Relaxed surfaces of Mg2ZrAs8Ba12Te4 (P2)

Miller indices refer to the conventional cell with roughly a = 6.8 Å, b = 20.6 Å, c = 7.1 Å, beta = 90.2°. A slab's termination, or an adsorbate's site, needn't be the most stable one. Unless it was free, the lattice is the bulk crystal's, which may come from another functional.

A (100) slab (32 As, 48 Ba, 8 Mg, 16 Te and 4 Zr atoms), relaxed in r2SCAN+rVV10:
108
Lattice="13.9411 0 0 0 20.5089 0 0 0 29.4635" pbc="T T F"
Mg 13.778 0.029 8.236
Te 12.397 8.519 9.366
Te 5.431 8.563 9.396
Ba 12.712 11.931 9.447
Ba 8.791 1.681 9.473
Ba 12.356 5.016 9.533
Te 8.891 5.176 9.488
Te 1.904 5.297 9.458
Ba 5.71 11.97 9.461
Ba 1.229 15.732 9.503
As 1.446 19.101 9.481
As 12.276 1.457 9.582
Ba 5.426 5.03 9.628
Ba 1.955 8.806 9.646
Ba 8.126 15.686 9.588
Ba 4.988 18.777 9.635
Ba 8.915 8.744 9.669
Ba 2.346 1.941 9.797
As 2.018 12.254 9.847
As 11.928 15.219 9.808
As 4.869 15.395 9.837
As 8.96 12.187 9.877
Ba 11.469 18.42 9.918
As 8.301 18.918 9.935
As 5.487 1.625 9.976
Mg 13.883 0.01 11.273
Zr 10.453 13.717 11.315
Zr 3.48 13.793 11.316
Mg 6.941 0.036 11.565
As 12.035 12.194 12.779
As 5.06 12.264 12.784
As 1.947 15.305 12.84
As 1.42 1.528 12.921
Ba 12.11 8.74 12.874
Ba 5.148 8.784 12.891
As 8.967 15.255 12.863
Ba 2.215 18.596 12.94
Ba 11.676 1.857 12.986
Ba 8.564 5.004 12.988
Ba 1.59 5.116 12.952
Te 12.074 5.248 12.95
Te 5.095 5.318 13.035
As 12.488 18.993 12.981
Te 8.633 8.52 13.078
Te 1.663 8.589 13.053
Ba 9.107 18.546 13.117
As 8.44 1.533 13.173
Ba 4.776 1.931 13.168
Ba 5.566 15.696 13.249
As 5.457 19.03 13.203
Ba 8.445 11.938 13.339
Ba 1.485 11.989 13.332
Ba 12.554 15.596 13.254
Mg 13.929 0.024 14.634
Mg 6.949 0.024 14.83
Ba 12.433 11.938 16.124
Ba 5.452 11.989 16.132
Ba 8.324 15.596 16.21
Ba 1.371 15.696 16.214
As 12.438 1.533 16.29
Ba 2.161 1.931 16.296
Ba 11.771 18.546 16.347
As 1.48 19.03 16.261
Te 1.842 5.318 16.428
Te 12.245 8.52 16.386
Te 5.274 8.589 16.41
As 5.517 1.528 16.542
Ba 9.202 1.857 16.477
Ba 12.314 5.004 16.476
Ba 5.347 5.116 16.511
Te 8.804 5.248 16.513
Ba 4.722 18.596 16.523
As 8.39 18.993 16.482
Ba 8.768 8.74 16.589
Ba 1.789 8.784 16.573
As 4.989 15.305 16.623
As 11.911 15.255 16.6
As 8.843 12.194 16.684
As 1.877 12.264 16.68
Mg 13.937 0.036 17.899
Zr 10.425 13.717 18.149
Zr 3.457 13.793 18.147
Mg 6.995 0.01 18.191
As 1.45 1.625 19.487
Ba 9.409 18.42 19.545
As 12.577 18.918 19.528
As 11.918 12.187 19.587
As 4.919 12.254 19.617
As 2.068 15.395 19.627
Ba 4.591 1.941 19.666
As 8.95 15.219 19.656
Ba 1.511 5.03 19.835
Ba 11.963 8.744 19.795
Ba 4.982 8.806 19.818
Ba 1.949 18.777 19.829
As 8.602 1.457 19.881
Ba 8.522 5.016 19.931
Ba 12.752 15.686 19.876
Ba 12.087 1.681 19.991
Te 11.987 5.176 19.975
Te 5.032 5.297 20.006
Ba 8.166 11.931 20.016
Ba 1.227 11.97 20.003
Ba 5.707 15.732 19.961
As 5.491 19.101 19.982
Te 8.481 8.519 20.097
Te 1.506 8.563 20.067
Mg 7.1 0.029 21.228

A (100) slab with O added as an adsorbate (32 As, 48 Ba, 8 Mg, 1 O, 16 Te and 4 Zr atoms), relaxed in r2SCAN+rVV10 with the first 83 atoms held:
109
Lattice="13.9411 0 0 0 20.5089 0 0 0 29.4635" pbc="T T F"
Mg 13.778 0.029 6.986
Te 12.397 8.519 8.116
Te 5.431 8.563 8.146
Ba 8.791 1.681 8.223
Te 8.891 5.176 8.238
Te 1.904 5.297 8.208
Ba 12.712 11.931 8.197
Ba 5.71 11.97 8.211
As 1.446 19.101 8.231
As 12.276 1.457 8.332
Ba 12.356 5.016 8.283
Ba 1.229 15.732 8.253
Ba 8.126 15.686 8.338
Ba 5.426 5.03 8.378
Ba 8.915 8.744 8.419
Ba 1.955 8.806 8.396
Ba 4.988 18.777 8.385
Ba 2.346 1.941 8.547
As 8.96 12.187 8.627
As 2.018 12.254 8.597
As 11.928 15.219 8.558
As 4.869 15.395 8.587
As 5.487 1.625 8.726
Ba 11.469 18.42 8.668
As 8.301 18.918 8.685
Mg 13.883 0.01 10.023
Zr 10.453 13.717 10.065
Zr 3.48 13.793 10.066
Mg 6.941 0.036 10.315
As 12.035 12.194 11.529
As 5.06 12.264 11.534
Ba 12.11 8.74 11.624
Ba 5.148 8.784 11.641
As 1.947 15.305 11.59
As 8.967 15.255 11.613
As 1.42 1.528 11.671
Ba 11.676 1.857 11.736
Ba 8.564 5.004 11.738
Ba 1.59 5.116 11.702
Te 12.074 5.248 11.7
Ba 2.215 18.596 11.69
As 12.488 18.993 11.731
Te 5.095 5.318 11.785
Te 8.633 8.52 11.828
Te 1.663 8.589 11.803
As 8.44 1.533 11.923
Ba 4.776 1.931 11.918
Ba 9.107 18.546 11.867
Ba 12.554 15.596 12.004
Ba 5.566 15.696 11.999
As 5.457 19.03 11.953
Ba 8.445 11.938 12.089
Ba 1.485 11.989 12.082
Mg 13.929 0.024 13.384
Mg 6.949 0.024 13.58
Ba 12.433 11.938 14.874
Ba 5.452 11.989 14.882
As 12.438 1.533 15.04
Ba 2.161 1.931 15.046
Ba 8.324 15.596 14.96
Ba 1.371 15.696 14.964
As 1.48 19.03 15.011
Te 12.245 8.52 15.136
Ba 11.771 18.546 15.097
Ba 9.202 1.857 15.227
Ba 12.314 5.004 15.226
Te 1.842 5.318 15.178
Te 5.274 8.589 15.16
As 8.39 18.993 15.232
As 5.517 1.528 15.292
Ba 5.347 5.116 15.261
Te 8.804 5.248 15.263
Ba 8.768 8.74 15.339
Ba 1.789 8.784 15.323
Ba 4.722 18.596 15.273
As 8.843 12.194 15.434
As 1.877 12.264 15.43
As 4.989 15.305 15.373
As 11.911 15.255 15.35
Mg 13.937 0.036 16.649
Mg 6.995 0.01 16.941
Zr 10.425 13.717 16.899
Zr 3.457 13.793 16.897
As 1.514 1.578 18.249
As 11.926 12.18 18.328
Ba 9.358 18.328 18.336
As 12.559 18.914 18.277
As 4.904 12.253 18.374
As 8.95 15.17 18.416
As 2.055 15.386 18.377
Ba 4.702 1.993 18.463
Ba 11.961 8.75 18.544
Ba 1.514 5.009 18.583
Ba 4.977 8.831 18.567
Ba 12.744 15.659 18.629
Ba 1.84 18.731 18.596
As 5.276 19.172 18.642
As 8.489 1.374 18.733
Ba 8.518 5.029 18.686
Te 11.98 5.137 18.722
Ba 12.077 1.64 18.753
Te 5.036 5.328 18.759
Te 1.503 8.544 18.816
Te 8.483 8.515 18.848
Ba 8.132 11.941 18.759
Ba 1.235 11.961 18.755
Ba 5.775 15.926 18.753
O 6.873 18.378 19.458
Mg 7.12 20.241 20.017

A (100) slab with O added as an adsorbate (32 As, 48 Ba, 8 Mg, 1 O, 16 Te and 4 Zr atoms), relaxed in r2SCAN+rVV10 with the first 83 atoms held:
109
Lattice="13.9411 0 0 0 20.5089 0 0 0 29.4635" pbc="T T F"
Mg 13.778 0.029 6.986
Te 12.397 8.519 8.116
Te 5.431 8.563 8.146
Ba 8.791 1.681 8.223
Te 8.891 5.176 8.238
Te 1.904 5.297 8.208
Ba 12.712 11.931 8.197
Ba 5.71 11.97 8.211
As 1.446 19.101 8.231
As 12.276 1.457 8.332
Ba 12.356 5.016 8.283
Ba 1.229 15.732 8.253
Ba 8.126 15.686 8.338
Ba 5.426 5.03 8.378
Ba 8.915 8.744 8.419
Ba 1.955 8.806 8.396
Ba 4.988 18.777 8.385
Ba 2.346 1.941 8.547
As 8.96 12.187 8.627
As 2.018 12.254 8.597
As 11.928 15.219 8.558
As 4.869 15.395 8.587
As 5.487 1.625 8.726
Ba 11.469 18.42 8.668
As 8.301 18.918 8.685
Mg 13.883 0.01 10.023
Zr 10.453 13.717 10.065
Zr 3.48 13.793 10.066
Mg 6.941 0.036 10.315
As 12.035 12.194 11.529
As 5.06 12.264 11.534
Ba 12.11 8.74 11.624
Ba 5.148 8.784 11.641
As 1.947 15.305 11.59
As 8.967 15.255 11.613
As 1.42 1.528 11.671
Ba 11.676 1.857 11.736
Ba 8.564 5.004 11.738
Ba 1.59 5.116 11.702
Te 12.074 5.248 11.7
Ba 2.215 18.596 11.69
As 12.488 18.993 11.731
Te 5.095 5.318 11.785
Te 8.633 8.52 11.828
Te 1.663 8.589 11.803
As 8.44 1.533 11.923
Ba 4.776 1.931 11.918
Ba 9.107 18.546 11.867
Ba 12.554 15.596 12.004
Ba 5.566 15.696 11.999
As 5.457 19.03 11.953
Ba 8.445 11.938 12.089
Ba 1.485 11.989 12.082
Mg 13.929 0.024 13.384
Mg 6.949 0.024 13.58
Ba 12.433 11.938 14.874
Ba 5.452 11.989 14.882
As 12.438 1.533 15.04
Ba 2.161 1.931 15.046
Ba 8.324 15.596 14.96
Ba 1.371 15.696 14.964
As 1.48 19.03 15.011
Te 12.245 8.52 15.136
Ba 11.771 18.546 15.097
Ba 9.202 1.857 15.227
Ba 12.314 5.004 15.226
Te 1.842 5.318 15.178
Te 5.274 8.589 15.16
As 8.39 18.993 15.232
As 5.517 1.528 15.292
Ba 5.347 5.116 15.261
Te 8.804 5.248 15.263
Ba 8.768 8.74 15.339
Ba 1.789 8.784 15.323
Ba 4.722 18.596 15.273
As 8.843 12.194 15.434
As 1.877 12.264 15.43
As 4.989 15.305 15.373
As 11.911 15.255 15.35
Mg 13.937 0.036 16.649
Mg 6.995 0.01 16.941
Zr 10.425 13.717 16.899
Zr 3.457 13.793 16.897
As 1.323 1.777 18.252
As 11.917 12.188 18.335
Ba 9.362 18.383 18.287
As 12.552 18.96 18.289
As 4.923 12.244 18.358
As 8.948 15.2 18.411
As 2.079 15.388 18.386
Ba 4.514 1.884 18.505
Ba 11.956 8.757 18.545
As 8.558 1.501 18.633
Ba 1.534 5.173 18.608
Ba 4.988 8.817 18.568
Ba 12.773 15.724 18.613
Ba 8.503 5.024 18.678
Te 11.994 5.162 18.705
Ba 5.699 15.695 18.73
Ba 2.006 18.884 18.709
As 5.613 19.013 18.71
Ba 11.921 1.646 18.763
Te 5.016 5.302 18.761
Te 8.484 8.519 18.849
Te 1.503 8.618 18.83
Ba 8.166 11.929 18.767
Ba 1.22 12.011 18.761
O 2.482 0.73 19.265
Mg 7.108 0.023 19.98

A (100) slab with O added as an adsorbate (32 As, 48 Ba, 8 Mg, 1 O, 16 Te and 4 Zr atoms), relaxed in r2SCAN+rVV10 with the first 83 atoms held:
109
Lattice="13.9411 0 0 0 20.5089 0 0 0 29.4635" pbc="T T F"
Mg 13.778 0.029 6.986
Te 12.397 8.519 8.116
Te 5.431 8.563 8.146
Ba 8.791 1.681 8.223
Te 8.891 5.176 8.238
Te 1.904 5.297 8.208
Ba 12.712 11.931 8.197
Ba 5.71 11.97 8.211
As 1.446 19.101 8.231
As 12.276 1.457 8.332
Ba 12.356 5.016 8.283
Ba 1.229 15.732 8.253
Ba 8.126 15.686 8.338
Ba 5.426 5.03 8.378
Ba 8.915 8.744 8.419
Ba 1.955 8.806 8.396
Ba 4.988 18.777 8.385
Ba 2.346 1.941 8.547
As 8.96 12.187 8.627
As 2.018 12.254 8.597
As 11.928 15.219 8.558
As 4.869 15.395 8.587
As 5.487 1.625 8.726
Ba 11.469 18.42 8.668
As 8.301 18.918 8.685
Mg 13.883 0.01 10.023
Zr 10.453 13.717 10.065
Zr 3.48 13.793 10.066
Mg 6.941 0.036 10.315
As 12.035 12.194 11.529
As 5.06 12.264 11.534
Ba 12.11 8.74 11.624
Ba 5.148 8.784 11.641
As 1.947 15.305 11.59
As 8.967 15.255 11.613
As 1.42 1.528 11.671
Ba 11.676 1.857 11.736
Ba 8.564 5.004 11.738
Ba 1.59 5.116 11.702
Te 12.074 5.248 11.7
Ba 2.215 18.596 11.69
As 12.488 18.993 11.731
Te 5.095 5.318 11.785
Te 8.633 8.52 11.828
Te 1.663 8.589 11.803
As 8.44 1.533 11.923
Ba 4.776 1.931 11.918
Ba 9.107 18.546 11.867
Ba 12.554 15.596 12.004
Ba 5.566 15.696 11.999
As 5.457 19.03 11.953
Ba 8.445 11.938 12.089
Ba 1.485 11.989 12.082
Mg 13.929 0.024 13.384
Mg 6.949 0.024 13.58
Ba 12.433 11.938 14.874
Ba 5.452 11.989 14.882
As 12.438 1.533 15.04
Ba 2.161 1.931 15.046
Ba 8.324 15.596 14.96
Ba 1.371 15.696 14.964
As 1.48 19.03 15.011
Te 12.245 8.52 15.136
Ba 11.771 18.546 15.097
Ba 9.202 1.857 15.227
Ba 12.314 5.004 15.226
Te 1.842 5.318 15.178
Te 5.274 8.589 15.16
As 8.39 18.993 15.232
As 5.517 1.528 15.292
Ba 5.347 5.116 15.261
Te 8.804 5.248 15.263
Ba 8.768 8.74 15.339
Ba 1.789 8.784 15.323
Ba 4.722 18.596 15.273
As 8.843 12.194 15.434
As 1.877 12.264 15.43
As 4.989 15.305 15.373
As 11.911 15.255 15.35
Mg 13.937 0.036 16.649
Mg 6.995 0.01 16.941
Zr 10.425 13.717 16.899
Zr 3.457 13.793 16.897
As 1.42 1.623 18.234
As 11.913 12.183 18.338
Ba 9.407 18.453 18.318
As 12.592 18.911 18.284
As 4.931 12.256 18.371
As 8.949 15.225 18.403
As 2.076 15.4 18.378
Ba 4.572 1.892 18.486
Ba 11.966 8.732 18.546
As 8.618 1.428 18.634
Ba 1.515 5.02 18.584
Ba 4.985 8.791 18.57
Ba 12.758 15.691 18.622
Ba 1.959 18.825 18.629
Ba 12.088 1.675 18.746
Ba 8.514 5.009 18.678
Te 11.982 5.169 18.724
Ba 5.705 15.619 18.74
As 5.59 19.001 18.711
Te 5.031 5.288 18.764
Te 8.484 8.51 18.849
Te 1.508 8.565 18.817
Ba 8.19 11.913 18.767
Ba 1.222 11.97 18.754
O 5.195 20.417 19.955
Mg 7.081 0.16 20.085

A (100) slab with S added as an adsorbate (32 As, 48 Ba, 8 Mg, 1 S, 16 Te and 4 Zr atoms), relaxed in r2SCAN+rVV10 with the first 83 atoms held:
109
Lattice="13.9411 0 0 0 20.5089 0 0 0 29.4635" pbc="T T F"
Mg 13.778 0.029 6.986
Te 12.397 8.519 8.116
Te 5.431 8.563 8.146
Ba 8.791 1.681 8.223
Te 8.891 5.176 8.238
Te 1.904 5.297 8.208
Ba 12.712 11.931 8.197
Ba 5.71 11.97 8.211
As 1.446 19.101 8.231
As 12.276 1.457 8.332
Ba 12.356 5.016 8.283
Ba 1.229 15.732 8.253
Ba 8.126 15.686 8.338
Ba 5.426 5.03 8.378
Ba 8.915 8.744 8.419
Ba 1.955 8.806 8.396
Ba 4.988 18.777 8.385
Ba 2.346 1.941 8.547
As 8.96 12.187 8.627
As 2.018 12.254 8.597
As 11.928 15.219 8.558
As 4.869 15.395 8.587
As 5.487 1.625 8.726
Ba 11.469 18.42 8.668
As 8.301 18.918 8.685
Mg 13.883 0.01 10.023
Zr 10.453 13.717 10.065
Zr 3.48 13.793 10.066
Mg 6.941 0.036 10.315
As 12.035 12.194 11.529
As 5.06 12.264 11.534
Ba 12.11 8.74 11.624
Ba 5.148 8.784 11.641
As 1.947 15.305 11.59
As 8.967 15.255 11.613
As 1.42 1.528 11.671
Ba 11.676 1.857 11.736
Ba 8.564 5.004 11.738
Ba 1.59 5.116 11.702
Te 12.074 5.248 11.7
Ba 2.215 18.596 11.69
As 12.488 18.993 11.731
Te 5.095 5.318 11.785
Te 8.633 8.52 11.828
Te 1.663 8.589 11.803
As 8.44 1.533 11.923
Ba 4.776 1.931 11.918
Ba 9.107 18.546 11.867
Ba 12.554 15.596 12.004
Ba 5.566 15.696 11.999
As 5.457 19.03 11.953
Ba 8.445 11.938 12.089
Ba 1.485 11.989 12.082
Mg 13.929 0.024 13.384
Mg 6.949 0.024 13.58
Ba 12.433 11.938 14.874
Ba 5.452 11.989 14.882
As 12.438 1.533 15.04
Ba 2.161 1.931 15.046
Ba 8.324 15.596 14.96
Ba 1.371 15.696 14.964
As 1.48 19.03 15.011
Te 12.245 8.52 15.136
Ba 11.771 18.546 15.097
Ba 9.202 1.857 15.227
Ba 12.314 5.004 15.226
Te 1.842 5.318 15.178
Te 5.274 8.589 15.16
As 8.39 18.993 15.232
As 5.517 1.528 15.292
Ba 5.347 5.116 15.261
Te 8.804 5.248 15.263
Ba 8.768 8.74 15.339
Ba 1.789 8.784 15.323
Ba 4.722 18.596 15.273
As 8.843 12.194 15.434
As 1.877 12.264 15.43
As 4.989 15.305 15.373
As 11.911 15.255 15.35
Mg 13.937 0.036 16.649
Mg 6.995 0.01 16.941
Zr 10.425 13.717 16.899
Zr 3.457 13.793 16.897
As 12.603 18.889 18.241
As 1.427 1.622 18.251
As 11.925 12.188 18.332
Ba 4.56 1.931 18.429
As 4.915 12.257 18.371
As 8.954 15.227 18.405
As 2.074 15.397 18.378
Ba 9.433 18.431 18.363
Ba 11.974 8.755 18.546
As 8.373 1.712 18.566
Ba 1.495 5.017 18.589
Ba 4.973 8.817 18.567
Ba 12.755 15.676 18.627
Ba 1.941 18.777 18.585
Ba 8.531 5.17 18.698
Te 11.979 5.163 18.726
Te 5.032 5.299 18.749
Ba 5.709 15.739 18.708
As 5.49 19.117 18.726
Ba 12.03 1.613 18.829
Te 1.507 8.563 18.817
Ba 1.231 11.972 18.758
Ba 8.154 11.971 18.775
Te 8.484 8.587 18.859
Mg 7.069 20.464 20.079
S 9.373 0.437 20.316

A (100) slab with S added as an adsorbate (32 As, 48 Ba, 8 Mg, 1 S, 16 Te and 4 Zr atoms), relaxed in r2SCAN+rVV10 with the first 83 atoms held:
109
Lattice="13.9411 0 0 0 20.5089 0 0 0 29.4635" pbc="T T F"
Mg 13.778 0.029 6.986
Te 12.397 8.519 8.116
Te 5.431 8.563 8.146
Ba 8.791 1.681 8.223
Te 8.891 5.176 8.238
Te 1.904 5.297 8.208
Ba 12.712 11.931 8.197
Ba 5.71 11.97 8.211
As 1.446 19.101 8.231
As 12.276 1.457 8.332
Ba 12.356 5.016 8.283
Ba 1.229 15.732 8.253
Ba 8.126 15.686 8.338
Ba 5.426 5.03 8.378
Ba 8.915 8.744 8.419
Ba 1.955 8.806 8.396
Ba 4.988 18.777 8.385
Ba 2.346 1.941 8.547
As 8.96 12.187 8.627
As 2.018 12.254 8.597
As 11.928 15.219 8.558
As 4.869 15.395 8.587
As 5.487 1.625 8.726
Ba 11.469 18.42 8.668
As 8.301 18.918 8.685
Mg 13.883 0.01 10.023
Zr 10.453 13.717 10.065
Zr 3.48 13.793 10.066
Mg 6.941 0.036 10.315
As 12.035 12.194 11.529
As 5.06 12.264 11.534
Ba 12.11 8.74 11.624
Ba 5.148 8.784 11.641
As 1.947 15.305 11.59
As 8.967 15.255 11.613
As 1.42 1.528 11.671
Ba 11.676 1.857 11.736
Ba 8.564 5.004 11.738
Ba 1.59 5.116 11.702
Te 12.074 5.248 11.7
Ba 2.215 18.596 11.69
As 12.488 18.993 11.731
Te 5.095 5.318 11.785
Te 8.633 8.52 11.828
Te 1.663 8.589 11.803
As 8.44 1.533 11.923
Ba 4.776 1.931 11.918
Ba 9.107 18.546 11.867
Ba 12.554 15.596 12.004
Ba 5.566 15.696 11.999
As 5.457 19.03 11.953
Ba 8.445 11.938 12.089
Ba 1.485 11.989 12.082
Mg 13.929 0.024 13.384
Mg 6.949 0.024 13.58
Ba 12.433 11.938 14.874
Ba 5.452 11.989 14.882
As 12.438 1.533 15.04
Ba 2.161 1.931 15.046
Ba 8.324 15.596 14.96
Ba 1.371 15.696 14.964
As 1.48 19.03 15.011
Te 12.245 8.52 15.136
Ba 11.771 18.546 15.097
Ba 9.202 1.857 15.227
Ba 12.314 5.004 15.226
Te 1.842 5.318 15.178
Te 5.274 8.589 15.16
As 8.39 18.993 15.232
As 5.517 1.528 15.292
Ba 5.347 5.116 15.261
Te 8.804 5.248 15.263
Ba 8.768 8.74 15.339
Ba 1.789 8.784 15.323
Ba 4.722 18.596 15.273
As 8.843 12.194 15.434
As 1.877 12.264 15.43
As 4.989 15.305 15.373
As 11.911 15.255 15.35
Mg 13.937 0.036 16.649
Mg 6.995 0.01 16.941
Zr 10.425 13.717 16.899
Zr 3.457 13.793 16.897
As 1.323 1.861 18.073
As 11.921 12.194 18.339
Ba 9.406 18.416 18.279
As 12.588 18.959 18.297
As 4.922 12.253 18.363
As 8.951 15.22 18.404
As 2.086 15.417 18.379
Ba 4.532 1.916 18.55
Ba 11.96 8.748 18.548
As 8.616 1.454 18.64
Ba 4.994 8.813 18.566
Ba 12.774 15.712 18.615
Ba 8.529 5.017 18.679
Ba 1.538 5.148 18.656
Te 11.999 5.167 18.735
Te 5.043 5.297 18.75
Ba 5.699 15.734 18.713
Ba 1.979 18.87 18.726
As 5.534 19.084 18.715
Te 8.486 8.523 18.847
Te 1.509 8.608 18.826
Ba 8.165 11.935 18.767
Ba 1.224 12.001 18.759
Ba 12.044 1.648 18.917
Mg 7.118 0.016 19.985
S 1.971 1.167 20.137

A (100) slab with S added as an adsorbate (32 As, 48 Ba, 8 Mg, 1 S, 16 Te and 4 Zr atoms), relaxed in r2SCAN+rVV10 with the first 83 atoms held:
109
Lattice="13.9411 0 0 0 20.5089 0 0 0 29.4635" pbc="T T F"
Mg 13.778 0.029 6.986
Te 12.397 8.519 8.116
Te 5.431 8.563 8.146
Ba 8.791 1.681 8.223
Te 8.891 5.176 8.238
Te 1.904 5.297 8.208
Ba 12.712 11.931 8.197
Ba 5.71 11.97 8.211
As 1.446 19.101 8.231
As 12.276 1.457 8.332
Ba 12.356 5.016 8.283
Ba 1.229 15.732 8.253
Ba 8.126 15.686 8.338
Ba 5.426 5.03 8.378
Ba 8.915 8.744 8.419
Ba 1.955 8.806 8.396
Ba 4.988 18.777 8.385
Ba 2.346 1.941 8.547
As 8.96 12.187 8.627
As 2.018 12.254 8.597
As 11.928 15.219 8.558
As 4.869 15.395 8.587
As 5.487 1.625 8.726
Ba 11.469 18.42 8.668
As 8.301 18.918 8.685
Mg 13.883 0.01 10.023
Zr 10.453 13.717 10.065
Zr 3.48 13.793 10.066
Mg 6.941 0.036 10.315
As 12.035 12.194 11.529
As 5.06 12.264 11.534
Ba 12.11 8.74 11.624
Ba 5.148 8.784 11.641
As 1.947 15.305 11.59
As 8.967 15.255 11.613
As 1.42 1.528 11.671
Ba 11.676 1.857 11.736
Ba 8.564 5.004 11.738
Ba 1.59 5.116 11.702
Te 12.074 5.248 11.7
Ba 2.215 18.596 11.69
As 12.488 18.993 11.731
Te 5.095 5.318 11.785
Te 8.633 8.52 11.828
Te 1.663 8.589 11.803
As 8.44 1.533 11.923
Ba 4.776 1.931 11.918
Ba 9.107 18.546 11.867
Ba 12.554 15.596 12.004
Ba 5.566 15.696 11.999
As 5.457 19.03 11.953
Ba 8.445 11.938 12.089
Ba 1.485 11.989 12.082
Mg 13.929 0.024 13.384
Mg 6.949 0.024 13.58
Ba 12.433 11.938 14.874
Ba 5.452 11.989 14.882
As 12.438 1.533 15.04
Ba 2.161 1.931 15.046
Ba 8.324 15.596 14.96
Ba 1.371 15.696 14.964
As 1.48 19.03 15.011
Te 12.245 8.52 15.136
Ba 11.771 18.546 15.097
Ba 9.202 1.857 15.227
Ba 12.314 5.004 15.226
Te 1.842 5.318 15.178
Te 5.274 8.589 15.16
As 8.39 18.993 15.232
As 5.517 1.528 15.292
Ba 5.347 5.116 15.261
Te 8.804 5.248 15.263
Ba 8.768 8.74 15.339
Ba 1.789 8.784 15.323
Ba 4.722 18.596 15.273
As 8.843 12.194 15.434
As 1.877 12.264 15.43
As 4.989 15.305 15.373
As 11.911 15.255 15.35
Mg 13.937 0.036 16.649
Mg 6.995 0.01 16.941
Zr 10.425 13.717 16.899
Zr 3.457 13.793 16.897
As 12.422 18.877 18.046
As 1.403 1.576 18.276
As 11.902 12.177 18.345
Ba 4.543 1.904 18.406
As 4.913 12.244 18.368
As 8.922 15.191 18.409
As 2.042 15.383 18.365
Ba 9.246 18.36 18.357
Ba 11.954 8.722 18.549
As 8.627 1.435 18.643
Ba 1.494 5.016 18.591
Ba 4.975 8.79 18.57
Ba 8.513 4.983 18.679
Te 11.978 5.106 18.737
Ba 1.212 11.971 18.747
Ba 5.667 15.704 18.733
Te 5.017 5.261 18.755
Te 1.496 8.548 18.813
Te 8.475 8.492 18.843
Ba 8.163 11.912 18.765
Ba 12.704 15.707 18.778
Ba 1.836 18.737 18.768
As 5.517 19.093 18.757
Ba 12.098 1.598 18.947
Mg 7.081 0.075 20.008
S 12.968 18.598 20.212

A (100) slab with S added as an adsorbate (32 As, 48 Ba, 8 Mg, 1 S, 16 Te and 4 Zr atoms), relaxed in r2SCAN+rVV10 with the first 83 atoms held:
109
Lattice="13.9411 0 0 0 20.5089 0 0 0 29.4635" pbc="T T F"
Mg 13.778 0.029 6.986
Te 12.397 8.519 8.116
Te 5.431 8.563 8.146
Ba 8.791 1.681 8.223
Te 8.891 5.176 8.238
Te 1.904 5.297 8.208
Ba 12.712 11.931 8.197
Ba 5.71 11.97 8.211
As 1.446 19.101 8.231
As 12.276 1.457 8.332
Ba 12.356 5.016 8.283
Ba 1.229 15.732 8.253
Ba 8.126 15.686 8.338
Ba 5.426 5.03 8.378
Ba 8.915 8.744 8.419
Ba 1.955 8.806 8.396
Ba 4.988 18.777 8.385
Ba 2.346 1.941 8.547
As 8.96 12.187 8.627
As 2.018 12.254 8.597
As 11.928 15.219 8.558
As 4.869 15.395 8.587
As 5.487 1.625 8.726
Ba 11.469 18.42 8.668
As 8.301 18.918 8.685
Mg 13.883 0.01 10.023
Zr 10.453 13.717 10.065
Zr 3.48 13.793 10.066
Mg 6.941 0.036 10.315
As 12.035 12.194 11.529
As 5.06 12.264 11.534
Ba 12.11 8.74 11.624
Ba 5.148 8.784 11.641
As 1.947 15.305 11.59
As 8.967 15.255 11.613
As 1.42 1.528 11.671
Ba 11.676 1.857 11.736
Ba 8.564 5.004 11.738
Ba 1.59 5.116 11.702
Te 12.074 5.248 11.7
Ba 2.215 18.596 11.69
As 12.488 18.993 11.731
Te 5.095 5.318 11.785
Te 8.633 8.52 11.828
Te 1.663 8.589 11.803
As 8.44 1.533 11.923
Ba 4.776 1.931 11.918
Ba 9.107 18.546 11.867
Ba 12.554 15.596 12.004
Ba 5.566 15.696 11.999
As 5.457 19.03 11.953
Ba 8.445 11.938 12.089
Ba 1.485 11.989 12.082
Mg 13.929 0.024 13.384
Mg 6.949 0.024 13.58
Ba 12.433 11.938 14.874
Ba 5.452 11.989 14.882
As 12.438 1.533 15.04
Ba 2.161 1.931 15.046
Ba 8.324 15.596 14.96
Ba 1.371 15.696 14.964
As 1.48 19.03 15.011
Te 12.245 8.52 15.136
Ba 11.771 18.546 15.097
Ba 9.202 1.857 15.227
Ba 12.314 5.004 15.226
Te 1.842 5.318 15.178
Te 5.274 8.589 15.16
As 8.39 18.993 15.232
As 5.517 1.528 15.292
Ba 5.347 5.116 15.261
Te 8.804 5.248 15.263
Ba 8.768 8.74 15.339
Ba 1.789 8.784 15.323
Ba 4.722 18.596 15.273
As 8.843 12.194 15.434
As 1.877 12.264 15.43
As 4.989 15.305 15.373
As 11.911 15.255 15.35
Mg 13.937 0.036 16.649
Mg 6.995 0.01 16.941
Zr 10.425 13.717 16.899
Zr 3.457 13.793 16.897
As 1.475 1.612 18.239
As 11.92 12.187 18.342
As 12.549 18.925 18.282
Ba 4.626 2.035 18.422
As 4.918 12.264 18.376
As 8.939 15.193 18.383
As 2.056 15.396 18.372
Ba 9.365 18.372 18.358
Ba 11.961 8.758 18.547
As 8.55 1.508 18.611
Ba 1.5 5.038 18.587
Ba 4.98 8.84 18.567
Ba 12.735 15.673 18.631
Ba 1.85 18.758 18.625
Ba 12.078 1.676 18.735
Ba 8.522 5.041 18.679
Te 11.982 5.171 18.722
As 5.322 19.245 18.721
Te 5.028 5.346 18.761
Te 8.482 8.527 18.845
Te 1.505 8.565 18.814
Ba 8.163 11.941 18.771
Ba 1.224 11.975 18.758
Ba 5.7 15.747 18.764
Mg 7.196 0.088 20.091
S 6.771 18.275 20.332
